Relaxed structures: P-4m2 AlGaAs2(112) [zincblende (110)] on I-42d CuGaSe2(110)

2 cells of AlGaAs2(112) on 2 of CuGaSe2(110), with [11-1] along [1-10]; the film is strained by −1.2% and −2.3% in the plane and +1.3% along its normal. The learned potential PET-MAD placed the film on the substrate, for up to three pairs of terminations. DFT then relaxed up to 6 Å on each side of the interface, with the rest of the substrate held and the rest of the film rigid, and the same atoms of each slab alone.

The interface (22 Al, 44 As, 24 Cu, 46 Ga and 48 Se atoms), relaxed in r2SCAN+rVV10:
184
Lattice="4.6083 6.4309 0 -8.9742 6.4309 0 0 0 57.6" pbc="T T F"
Se -3.401 2.473 6.502
Se -5.584 8.904 6.502
Se -7.938 5.701 6.843
Se -1.146 5.7 6.843
Cu -1.494 3.41 7.447
Ga -5.898 6.819 7.422
Ga 0.893 6.819 7.422
Cu -3.676 9.841 7.447
Cu -6.474 9.459 8.643
Cu 0.317 9.459 8.643
Ga -2.25 6.434 8.841
Ga 4.541 6.435 8.841
Se 0.098 2.423 8.856
Se -4.485 5.522 8.852
Se 2.306 5.522 8.852
Se -2.085 8.853 8.856
Ga -1.067 3.226 10.811
Se -7.863 5.647 10.831
Se -1.071 5.647 10.831
Cu -5.586 6.423 10.797
Cu 1.205 6.423 10.797
Se -5.537 8.832 10.787
Se 1.254 8.832 10.787
Ga -3.25 9.657 10.811
Cu 0 0 12.79
Se 0.021 2.399 12.805
Ga -4.487 3.215 12.79
Ga 2.304 3.215 12.79
Se -4.448 5.639 12.775
Se 2.343 5.639 12.775
Cu -2.183 6.431 12.79
Se -2.161 8.83 12.805
Se -3.356 2.424 14.783
Cu -1.091 3.215 14.768
Se -1.07 5.615 14.753
Ga -5.579 6.431 14.768
Ga 1.213 6.431 14.768
Se -5.539 8.855 14.783
Cu -3.274 9.646 14.768
Se -3.253 12.045 14.753
Ga 0 0 16.746
Se 0.039 2.424 16.731
Cu -4.487 3.215 16.746
Cu 2.304 3.215 16.746
Ga -2.183 6.431 16.746
Se -2.144 8.855 16.731
Se -4.466 5.615 16.761
Se 2.326 5.615 16.761
Ga -1.091 3.215 18.724
Se -7.843 5.639 18.739
Se -1.052 5.639 18.739
Cu -5.579 6.431 18.724
Cu 1.213 6.431 18.724
Se -5.557 8.83 18.709
Se 1.234 8.83 18.709
Ga -3.274 9.646 18.724
Cu 0 0 20.702
Se 0.021 2.399 20.717
Ga -4.487 3.215 20.702
Ga 2.304 3.215 20.702
Se -4.448 5.639 20.686
Se 2.343 5.639 20.686
Cu -2.183 6.431 20.702
Se -2.161 8.83 20.717
Se -3.356 2.424 22.695
Cu -1.091 3.215 22.68
Se -1.07 5.615 22.664
Ga -5.579 6.431 22.68
Ga 1.213 6.431 22.68
Se -5.539 8.855 22.695
Cu -3.274 9.646 22.68
Se -3.253 12.045 22.664
Se 0.04 2.428 24.649
Ga -2.192 6.429 24.649
Ga 4.599 6.432 24.647
Cu -4.49 3.219 24.656
Cu 2.301 3.221 24.656
Se -4.47 5.611 24.668
Se 2.321 5.613 24.669
Se -2.143 8.858 24.65
Ga -1.116 3.238 26.622
Se -7.847 5.654 26.633
Se -1.054 5.653 26.636
Cu -5.588 6.426 26.625
Cu 1.201 6.437 26.622
Se -5.571 8.819 26.617
Se 1.226 8.828 26.62
Ga -3.311 9.672 26.613
Se 0.074 2.356 28.591
Se -4.451 5.647 28.57
Se 2.349 5.626 28.561
Cu -2.182 6.362 28.639
Se -2.094 8.785 28.578
Cu -4.354 12.807 28.637
Ga -4.37 3.257 28.671
Ga -6.578 9.655 28.671
As -1.027 5.641 30.526
As -3.229 12.032 30.53
Al 1.273 6.302 30.619
As 1.343 8.749 30.609
As -5.448 8.753 30.61
Al -3.176 9.646 30.639
Ga -1.015 3.263 30.691
Ga -5.56 6.31 30.661
As 0.133 2.318 32.622
As -4.339 5.558 32.63
As 2.443 5.571 32.629
Ga -2.032 6.326 32.609
As -2.059 8.758 32.616
Ga -6.562 9.581 32.639
Al 0.226 9.568 32.639
Al -4.221 12.744 32.607
As -3.263 2.341 34.654
Al -0.969 3.13 34.651
As -7.75 5.562 34.661
As -0.962 5.551 34.66
Al -5.457 6.341 34.651
Ga 1.325 6.344 34.658
As -5.446 8.767 34.651
Ga -3.155 9.569 34.651
As 0.134 2.348 36.681
Ga -4.366 3.138 36.683
As -4.353 5.563 36.681
As 2.438 5.553 36.682
Al -2.062 6.348 36.679
Ga -8.853 6.353 36.683
As -2.049 8.768 36.682
Al -6.549 9.564 36.679
Ga -0.974 3.132 38.71
As -0.961 5.557 38.709
Ga -5.462 6.347 38.71
Al 1.33 6.342 38.707
As -5.448 8.773 38.709
As 1.342 8.762 38.709
Al -3.157 9.558 38.707
As -3.145 11.978 38.709
As 0.126 2.326 40.736
As -4.362 5.541 40.736
As 2.43 5.551 40.736
Ga -2.07 6.341 40.737
As -2.057 8.767 40.736
Ga -6.557 9.557 40.737
Al 0.234 9.552 40.734
Al -4.253 12.767 40.734
Al -0.983 3.115 42.761
As -0.97 5.535 42.763
Al -5.47 6.331 42.761
Ga 1.321 6.335 42.764
As -5.457 8.751 42.763
As 1.334 8.761 42.763
Ga -3.166 9.551 42.764
As -3.153 11.976 42.763
As 0.118 2.324 44.79
As -4.37 5.539 44.79
As 2.421 5.529 44.79
Al -2.079 6.325 44.788
As -2.066 8.745 44.79
Al -6.566 9.54 44.788
Ga 0.226 9.545 44.792
Ga -4.262 12.76 44.792
Ga -1.009 3.126 46.793
As -0.986 5.558 46.828
Ga -5.496 6.341 46.793
Al 1.312 6.34 46.79
As -5.474 8.773 46.828
As 1.3 8.766 46.844
Al -3.176 9.555 46.79
As -3.187 11.981 46.844
As 0.111 2.322 48.819
As -4.377 5.537 48.819
As 2.429 5.54 48.808
As -2.058 8.756 48.808
Ga -2.077 6.321 48.921
Ga -6.564 9.536 48.921
Al 0.24 9.544 48.944
Al -4.247 12.76 48.944
Al -1.333 3.374 50.436
Al -5.82 6.589 50.436
Ga 0.961 6.572 50.418
Ga -3.526 9.787 50.418
As -1.15 5.671 51.116
As -5.637 8.886 51.116
As 1.17 8.862 51.111
As -3.317 12.078 51.111

The strained slab of P-4m2 AlGaAs2(112) [zincblende (110)] alone (22 Al, 44 As and 22 Ga atoms), relaxed in r2SCAN+rVV10:
88
Lattice="4.6083 6.4309 0 -8.9742 6.4309 0 0 0 34.56" pbc="T T F"
As -3.42 2.451 6.892
As -7.907 5.667 6.892
As -1.138 5.676 6.888
As -5.625 8.891 6.888
Ga -1.314 3.383 7.586
Ga -5.801 6.599 7.586
Al 0.977 6.588 7.585
Al -3.51 9.804 7.586
Ga -2.054 6.343 9.087
Al 0.251 9.548 9.066
Ga -6.541 9.559 9.087
Al -4.237 12.763 9.066
As 0.133 2.335 9.202
As -4.354 5.55 9.201
As 2.433 5.559 9.2
As -2.054 8.774 9.2
As -3.291 2.366 11.171
Al -0.988 3.139 11.223
As -7.778 5.582 11.171
As -0.983 5.567 11.177
Al -5.475 6.354 11.223
Ga 1.313 6.366 11.229
As -5.47 8.783 11.177
Ga -3.174 9.581 11.229
As 0.131 2.352 13.228
Ga -4.369 3.142 13.23
As -4.356 5.567 13.228
As 2.435 5.557 13.228
Ga -8.856 6.357 13.23
Al -2.065 6.353 13.226
As -2.052 8.773 13.228
Al -6.552 9.568 13.226
Ga -0.978 3.136 15.257
As -0.965 5.561 15.255
Al 1.326 6.347 15.253
Ga -5.465 6.351 15.257
As -5.452 8.777 15.255
As 1.339 8.767 15.255
Al -3.161 9.562 15.253
As -3.148 11.982 15.255
As 0.122 2.33 17.283
As -4.365 5.545 17.283
As 2.427 5.555 17.282
Ga -2.073 6.345 17.284
As -2.06 8.771 17.282
Ga -6.561 9.561 17.284
Al 0.231 9.556 17.281
Al -4.256 12.772 17.281
Al -0.986 3.119 19.308
As -0.973 5.54 19.31
Al -5.473 6.335 19.308
Ga 1.318 6.34 19.311
As -5.461 8.755 19.31
As 1.331 8.765 19.31
Ga -3.169 9.555 19.311
As -3.156 11.98 19.31
As 0.114 2.328 21.337
As -4.373 5.544 21.337
As 2.418 5.534 21.337
Al -2.082 6.329 21.335
As -2.069 8.749 21.337
Al -6.569 9.544 21.335
Ga 0.222 9.549 21.338
Ga -4.265 12.764 21.338
Ga -1.012 3.13 23.34
Ga -5.5 6.346 23.34
Al 1.308 6.344 23.337
Al -3.179 9.559 23.337
As -0.99 5.562 23.375
As -5.477 8.777 23.375
As 1.297 8.77 23.391
As -3.19 11.986 23.391
As 0.107 2.326 25.365
As -4.38 5.542 25.365
As 2.425 5.545 25.355
As -2.062 8.76 25.355
Ga -2.08 6.325 25.468
Ga -6.567 9.54 25.468
Al 0.237 9.548 25.491
Al -4.25 12.764 25.491
Al -1.336 3.378 26.983
Al -5.824 6.593 26.983
Ga 0.958 6.576 26.964
Ga -3.529 9.791 26.964
As -1.153 5.675 27.663
As -5.64 8.89 27.663
As 1.166 8.866 27.658
As -3.321 12.082 27.658
